Relaxed structures: Au(001) on Li3PO4(110) (lithiophosphate structure)

The metal film is strained to fit the substrate, and the learned potential PET-MAD placed it. DFT then relaxed the substrate's upper half and the film's two nearest planes, with the rest of the film rigid.

The interface (52 Au, 54 Li, 72 O and 18 P atoms), relaxed in r2SCAN+rVV10:
196
Lattice="-7.978 4.8141 0 -7.978 -9.6281 0 0 0 30.2282" pbc="T T F"
O -8.675 -9.133 5.542
Li -8.407 -7.266 5.5
O -8.675 -4.319 5.542
Li -8.407 -2.452 5.5
O -8.675 0.496 5.542
Li -8.407 2.363 5.5
Li -14.866 -4.865 5.764
Li -6.888 -4.865 5.764
Li -6.888 -0.051 5.764
O -6.639 -6.725 5.896
O -6.638 -1.911 5.896
O -6.638 2.904 5.896
Li -11.325 -7.255 6.387
O -11.059 -4.286 6.429
Li -11.325 -2.441 6.387
Li -3.347 -2.441 6.387
O -11.059 0.528 6.429
O -3.081 0.528 6.429
O -9.677 -6.38 6.589
P -9.641 -4.824 6.629
O -9.677 -1.566 6.589
O -1.699 -1.566 6.589
P -9.641 -0.01 6.629
P -1.663 -0.01 6.629
O -14.112 -3.981 7.226
O -6.134 -3.981 7.226
O -6.134 0.833 7.226
P -6.155 -7.252 7.259
P -6.155 -2.438 7.259
P -6.155 2.376 7.259
O -12.704 -6.739 7.559
Li -12.447 -4.806 7.633
Li -4.468 -4.806 7.633
O -12.704 -1.925 7.559
O -4.726 -1.925 7.559
Li -4.468 0.008 7.633
O -9.121 -4.383 8.03
O -9.121 0.432 8.03
O -1.143 0.432 8.03
Li -9.005 -7.213 8.252
Li -9.005 -2.399 8.252
Li -9.005 2.415 8.252
O -7.118 -6.779 8.376
O -7.118 -1.965 8.376
O -7.118 2.849 8.376
Li -15.261 -4.808 8.583
Li -7.283 -4.808 8.583
Li -7.283 0.006 8.583
Li -11.905 -7.223 9.321
Li -11.905 -2.409 9.321
Li -3.927 -2.409 9.321
O -12.075 -4.366 9.508
O -4.097 -4.366 9.508
O -4.097 0.448 9.508
Li -10.184 -4.819 9.596
Li -10.184 -0.006 9.596
Li -2.206 -0.005 9.596
O -10.039 -6.758 9.834
O -10.039 -1.944 9.834
O -2.061 -1.944 9.834
Li -6.733 -7.229 10.225
Li -6.733 -2.415 10.225
Li -6.733 2.399 10.225
O -14.463 -4.346 10.342
O -6.485 -4.346 10.342
O -6.485 0.468 10.342
O -13.049 -6.403 10.638
P -13.03 -4.86 10.617
P -5.052 -4.86 10.617
O -13.049 -1.589 10.638
O -5.071 -1.589 10.638
P -5.052 -0.046 10.617
P -9.555 -7.267 11.214
O -9.534 -3.997 11.194
P -9.555 -2.454 11.213
O -9.536 0.819 11.197
O -1.56 0.817 11.197
P -9.555 2.363 11.214
O -8.122 -6.755 11.496
O -8.123 -1.939 11.497
O -8.122 2.876 11.495
Li -15.85 -4.819 11.607
Li -7.871 -4.824 11.605
Li -7.872 -0.007 11.608
O -12.547 -4.35 12
O -4.567 -4.353 12
O -4.57 0.464 12.001
Li -12.395 -2.41 12.228
Li -4.413 -2.416 12.221
Li -4.414 2.4 12.223
O -10.506 -6.774 12.33
O -10.508 -1.963 12.329
O -2.529 -1.956 12.327
Li -10.678 -4.813 12.525
Li -10.682 -0.003 12.52
Li -2.704 0.003 12.528
Li -7.324 -7.215 13.262
Li -7.329 -2.408 13.257
Li -7.334 2.407 13.255
O -15.468 -4.373 13.469
O -7.486 -4.386 13.458
O -7.496 0.444 13.47
Li -13.568 -4.814 13.571
Li -5.588 -4.799 13.584
Li -5.597 -0.006 13.578
O -13.45 -1.961 13.814
O -5.467 -1.98 13.787
O -5.477 2.843 13.799
Li -10.129 -7.206 14.213
Li -10.131 -2.403 14.207
Li -2.173 -2.393 14.205
O -9.87 -4.343 14.303
O -9.894 0.486 14.299
O -1.9 0.488 14.322
O -8.457 -6.4 14.637
P -8.438 -4.856 14.586
O -8.477 -1.567 14.627
P -8.463 -0.025 14.583
P -0.47 -0.036 14.586
O -8.478 3.236 14.616
O -12.863 -3.987 15.204
P -12.913 -2.436 15.19
P -4.966 -2.41 15.194
O -4.922 0.84 15.235
P -4.952 2.388 15.184
O -4.929 -3.964 15.254
O -11.528 -6.688 15.429
O -11.512 -1.869 15.428
O -3.555 -1.866 15.432
Li -11.208 -4.84 15.555
Li -11.239 -0.008 15.56
Li -3.254 -0.016 15.576
O -7.925 -9.142 15.948
O -7.929 -4.315 15.938
O -7.965 0.528 15.942
Li -7.784 -2.448 16.127
Li -7.816 2.404 16.147
Li -7.777 -7.263 16.174
O -5.973 -1.872 16.237
O -5.918 -6.779 16.299
O -5.959 2.91 16.255
Li -6.162 -4.864 16.374
Li -14.109 -4.823 16.372
Li -6.187 0.01 16.38
Au -9.88 -7.479 18.648
Au -13.517 -3.059 18.62
Au -2.444 -1.972 18.596
Au -11.008 -1.187 18.629
Au -0.15 -0.154 18.593
Au -8.641 0.578 18.582
Au -6.123 2.407 18.605
Au -11.634 -5.217 18.652
Au -4.811 -3.806 18.722
Au -9.269 -3.43 18.667
Au -6.737 -1.639 18.733
Au -4.198 0.277 18.672
Au -7.527 -5.698 18.764
Au -13.859 -5.108 20.524
Au -7.7 -7.757 20.601
Au -5.251 -5.846 20.592
Au -7.058 -3.645 20.622
Au -11.404 -3.214 20.612
Au -4.577 -1.749 20.628
Au -8.882 -1.409 20.604
Au -2.146 0.071 20.628
Au -6.44 0.461 20.579
Au -10.691 0.83 20.62
Au -4.029 2.332 20.612
Au -8.262 2.65 20.554
Au -9.579 -5.477 20.657
Au -9.831 -7.509 22.57
Au -7.376 -5.658 22.57
Au -11.672 -5.287 22.57
Au -4.921 -3.806 22.57
Au -9.217 -3.436 22.57
Au -13.513 -3.065 22.57
Au -2.466 -1.954 22.57
Au -6.762 -1.584 22.57
Au -11.058 -1.214 22.57
Au -4.307 0.267 22.57
Au -8.603 0.638 22.57
Au -6.149 2.489 22.57
Au -7.99 4.711 22.57
Au -7.683 -7.694 24.62
Au -5.228 -5.843 24.62
Au -9.524 -5.472 24.62
Au -13.82 -5.102 24.62
Au -7.069 -3.621 24.62
Au -11.365 -3.25 24.62
Au -4.614 -1.769 24.62
Au -8.91 -1.399 24.62
Au -2.16 0.082 24.62
Au -6.455 0.453 24.62
Au -10.751 0.823 24.62
Au -4.001 2.304 24.62
Au -8.297 2.675 24.62

The strained film alone (52 Au atoms), relaxed in r2SCAN+rVV10:
52
Lattice="-7.978 4.8141 0 -7.978 -9.6281 0 0 0 30.2282" pbc="T T F"
Au -2.428 -1.934 18.647
Au -8.604 0.618 18.642
Au -6.144 2.485 18.649
Au -7.992 4.692 18.647
Au -9.849 -7.504 18.659
Au -7.456 -5.693 18.706
Au -11.668 -5.26 18.666
Au -4.858 -3.79 18.696
Au -9.252 -3.444 18.675
Au -13.578 -3.103 18.656
Au -6.742 -1.605 18.698
Au -11.017 -1.182 18.662
Au -4.263 0.286 18.672
Au -7.699 -7.717 20.62
Au -5.236 -5.846 20.581
Au -9.55 -5.473 20.627
Au -13.827 -5.108 20.609
Au -7.061 -3.637 20.601
Au -11.392 -3.226 20.598
Au -4.595 -1.754 20.616
Au -8.891 -1.409 20.606
Au -2.149 0.081 20.608
Au -6.446 0.46 20.591
Au -10.724 0.832 20.614
Au -4.007 2.315 20.61
Au -8.285 2.662 20.596
Au -9.831 -7.509 22.57
Au -7.376 -5.658 22.57
Au -11.672 -5.287 22.57
Au -4.921 -3.806 22.57
Au -9.217 -3.436 22.57
Au -13.513 -3.065 22.57
Au -2.466 -1.954 22.57
Au -6.762 -1.584 22.57
Au -11.058 -1.214 22.57
Au -4.307 0.267 22.57
Au -8.603 0.638 22.57
Au -6.149 2.489 22.57
Au -7.99 4.711 22.57
Au -7.683 -7.694 24.62
Au -5.228 -5.843 24.62
Au -9.524 -5.472 24.62
Au -13.82 -5.102 24.62
Au -7.069 -3.621 24.62
Au -11.365 -3.25 24.62
Au -4.614 -1.769 24.62
Au -8.91 -1.399 24.62
Au -2.16 0.082 24.62
Au -6.455 0.453 24.62
Au -10.751 0.823 24.62
Au -4.001 2.304 24.62
Au -8.297 2.675 24.62

The substrate's slab alone (54 Li, 72 O and 18 P atoms), relaxed in r2SCAN+rVV10:
144
Lattice="-7.978 4.8141 0 -7.978 -9.6281 0 0 0 30.2282" pbc="T T F"
O -8.675 -9.133 5.542
Li -8.407 -7.266 5.5
O -8.675 -4.319 5.542
Li -8.407 -2.452 5.5
O -8.675 0.496 5.542
Li -8.407 2.363 5.5
Li -14.866 -4.865 5.764
Li -6.888 -4.865 5.764
Li -6.888 -0.051 5.764
O -6.639 -6.725 5.896
O -6.638 -1.911 5.896
O -6.638 2.904 5.896
Li -11.325 -7.255 6.387
O -11.059 -4.286 6.429
Li -11.325 -2.441 6.387
Li -3.347 -2.441 6.387
O -11.059 0.528 6.429
O -3.081 0.528 6.429
O -9.677 -6.38 6.589
P -9.641 -4.824 6.629
O -9.677 -1.566 6.589
O -1.699 -1.566 6.589
P -9.641 -0.01 6.629
P -1.663 -0.01 6.629
O -14.112 -3.981 7.226
O -6.134 -3.981 7.226
O -6.134 0.833 7.226
P -6.155 -7.252 7.259
P -6.155 -2.438 7.259
P -6.155 2.376 7.259
O -12.704 -6.739 7.559
Li -12.447 -4.806 7.633
Li -4.468 -4.806 7.633
O -12.704 -1.925 7.559
O -4.726 -1.925 7.559
Li -4.468 0.008 7.633
O -9.121 -4.383 8.03
O -9.121 0.432 8.03
O -1.143 0.432 8.03
Li -9.005 -7.213 8.252
Li -9.005 -2.399 8.252
Li -9.005 2.415 8.252
O -7.118 -6.779 8.376
O -7.118 -1.965 8.376
O -7.118 2.849 8.376
Li -15.261 -4.808 8.583
Li -7.283 -4.808 8.583
Li -7.283 0.006 8.583
Li -11.905 -7.223 9.321
Li -11.905 -2.409 9.321
Li -3.927 -2.409 9.321
O -12.075 -4.366 9.508
O -4.097 -4.366 9.508
O -4.097 0.448 9.508
Li -10.184 -4.819 9.596
Li -10.184 -0.006 9.596
Li -2.206 -0.005 9.596
O -10.039 -6.758 9.834
O -10.039 -1.944 9.834
O -2.061 -1.944 9.834
Li -6.733 -7.229 10.225
Li -6.733 -2.415 10.225
Li -6.733 2.399 10.225
O -14.463 -4.346 10.342
O -6.485 -4.346 10.342
O -6.485 0.468 10.342
O -13.049 -6.403 10.638
P -13.03 -4.86 10.617
P -5.052 -4.86 10.617
O -13.049 -1.589 10.638
O -5.071 -1.589 10.638
P -5.052 -0.046 10.617
P -9.553 -7.267 11.214
O -9.535 -3.996 11.192
P -9.553 -2.453 11.214
O -9.535 0.819 11.192
O -1.557 0.819 11.192
P -9.553 2.361 11.214
O -8.12 -6.753 11.488
O -8.12 -1.939 11.488
O -8.12 2.875 11.488
Li -15.851 -4.822 11.605
Li -7.872 -4.822 11.605
Li -7.872 -0.008 11.605
O -12.546 -4.352 11.998
O -4.568 -4.352 11.998
O -4.568 0.462 11.998
Li -12.397 -2.413 12.234
Li -4.419 -2.413 12.234
Li -4.419 2.401 12.234
O -10.507 -6.775 12.323
O -10.507 -1.961 12.323
O -2.529 -1.961 12.323
Li -10.677 -4.817 12.51
Li -10.677 -0.003 12.51
Li -2.699 -0.003 12.51
Li -7.323 -7.217 13.247
Li -7.323 -2.403 13.247
Li -7.323 2.411 13.247
O -15.468 -4.373 13.456
O -7.49 -4.373 13.456
O -7.49 0.441 13.456
Li -13.579 -4.809 13.577
Li -5.601 -4.809 13.577
Li -5.601 0.005 13.577
O -13.463 -1.977 13.796
O -5.484 -1.977 13.796
O -5.484 2.837 13.796
Li -10.136 -7.216 14.197
Li -10.136 -2.402 14.197
Li -2.158 -2.402 14.197
O -9.881 -4.336 14.277
O -9.881 0.478 14.277
O -1.903 0.478 14.277
O -8.471 -6.391 14.605
P -8.45 -4.847 14.575
O -8.471 -1.577 14.605
P -8.45 -0.033 14.575
P -0.472 -0.033 14.575
O -8.471 3.237 14.605
O -12.908 -3.975 15.237
O -4.93 -3.975 15.237
P -12.944 -2.419 15.197
P -4.966 -2.419 15.197
O -4.93 0.839 15.237
P -4.966 2.395 15.197
O -11.526 -6.695 15.399
Li -11.259 -4.85 15.45
O -11.526 -1.88 15.399
O -3.548 -1.88 15.399
Li -11.259 -0.036 15.45
Li -3.281 -0.036 15.45
O -7.965 -9.137 15.937
O -7.965 -4.323 15.937
O -7.965 0.491 15.937
Li -7.719 -7.275 16.072
Li -7.719 -2.461 16.072
Li -7.719 2.353 16.072
O -5.932 -6.727 16.282
Li -14.172 -4.863 16.332
Li -6.194 -4.862 16.332
O -5.932 -1.913 16.282
Li -6.194 -0.049 16.332
O -5.932 2.901 16.282

The strained film alone (52 Au atoms), relaxed in r2SCAN+rVV10:
52
Lattice="-7.978 4.8141 0 -7.978 -9.6281 0 0 0 30.2282" pbc="T T F"
Au -8.07 -6.287 18.715
Au -12.365 -5.916 18.715
Au -5.615 -4.435 18.715
Au -9.911 -4.065 18.715
Au -14.207 -3.694 18.715
Au -3.16 -2.583 18.715
Au -7.456 -2.213 18.715
Au -11.752 -1.843 18.715
Au -0.705 -0.732 18.715
Au -5.001 -0.362 18.715
Au -9.297 0.009 18.715
Au -2.546 1.49 18.715
Au -6.842 1.86 18.715
Au -8.375 -8.322 20.653
Au -5.92 -6.471 20.653
Au -10.216 -6.1 20.653
Au -7.762 -4.249 20.653
Au -12.057 -3.878 20.653
Au -5.307 -2.397 20.653
Au -9.603 -2.027 20.653
Au -2.852 -0.546 20.653
Au -7.148 -0.175 20.653
Au -11.444 0.195 20.653
Au -4.693 1.676 20.653
Au -8.989 2.047 20.653
Au -6.534 3.898 20.653
Au -8.065 -6.282 22.614
Au -12.361 -5.912 22.614
Au -5.61 -4.431 22.614
Au -9.906 -4.061 22.614
Au -14.202 -3.69 22.614
Au -3.155 -2.579 22.614
Au -7.451 -2.209 22.614
Au -11.747 -1.839 22.614
Au -0.701 -0.728 22.614
Au -4.996 -0.357 22.614
Au -9.292 0.013 22.614
Au -2.542 1.494 22.614
Au -6.837 1.865 22.614
Au -8.372 -8.319 24.665
Au -5.917 -6.468 24.665
Au -10.213 -6.097 24.665
Au -7.758 -4.246 24.665
Au -12.054 -3.875 24.665
Au -5.303 -2.394 24.665
Au -9.599 -2.024 24.665
Au -2.849 -0.543 24.665
Au -7.144 -0.172 24.665
Au -11.44 0.198 24.665
Au -4.69 1.679 24.665
Au -8.986 2.05 24.665
Au -6.531 3.901 24.665
